Relaxed crystal structures

Ba3Ag2 (Cmmm), relaxed in r2SCAN:
{"group": "Cmmm", "cell": {"a": 5.004, "b": 17.55, "c": 4.774}, "sites": [["Ba", "2a", 0, 0, 0], ["Ba", "4j", 0, 0.3474, 0.5], ["Ag", "4i", 0, 0.2055, 0]]}

BaPd2Tl2 (I4/mmm), relaxed in r2SCAN:
{"group": "I4/mmm", "cell": {"a": 4.743, "c": 11.522}, "sites": [["Ba", "2a", 0, 0, 0], ["Tl", "4d", 0, 0.5, 0.25], ["Pd", "4e", 0, 0, 0.3836]]}

Ba3Ag2 (I4/mmm), relaxed in r2SCAN:
{"group": "I4/mmm", "cell": {"a": 4.126, "c": 23.454}, "sites": [["Ba", "2a", 0, 0, 0], ["Ba", "4e", 0, 0, 0.1697], ["Ag", "4e", 0, 0, 0.4118]]}

Ba3PtHg (I4mm), relaxed in r2SCAN:
{"group": "I4mm", "cell": {"a": 4.015, "c": 23.562}, "sites": [["Ba", "2a", 0, 0, 0], ["Ba", "2a", 0, 0, 0.1518], ["Ba", "2a", 0, 0, 0.8199], ["Pt", "2a", 0, 0, 0.5804], ["Hg", "2a", 0, 0, 0.4035]]}

Ba2Pd2Pb (Immm), relaxed in r2SCAN:
{"group": "Immm", "cell": {"a": 4.77, "b": 6.13, "c": 9.856}, "sites": [["Pb", "2a", 0, 0, 0], ["Pd", "4h", 0, 0.2307, 0.5], ["Ba", "4j", 0.5, 0, 0.2974]]}

Ba3Cu2 (P-6m2), relaxed in r2SCAN:
{"group": "P-6m2", "cell": {"a": 4.473, "c": 12.061}, "sites": [["Ba", "2g", 0, 0, 0.1709], ["Ba", "1d", "1/3", "2/3", 0.5], ["Cu", "1c", "1/3", "2/3", 0], ["Cu", "1e", "2/3", "1/3", 0]]}

Ba3Ag2 (P-6m2), relaxed in r2SCAN:
{"group": "P-6m2", "cell": {"a": 4.806, "c": 12.039}, "sites": [["Ba", "2g", 0, 0, 0.1758], ["Ba", "1d", "1/3", "2/3", 0.5], ["Ag", "1c", "1/3", "2/3", 0], ["Ag", "1e", "2/3", "1/3", 0]]}

Ba3CuAg (P-6m2), relaxed in r2SCAN:
{"group": "P-6m2", "cell": {"a": 4.633, "c": 12.091}, "sites": [["Ba", "2g", 0, 0, 0.1737], ["Ba", "1d", "1/3", "2/3", 0.5], ["Cu", "1c", "1/3", "2/3", 0], ["Ag", "1e", "2/3", "1/3", 0]]}
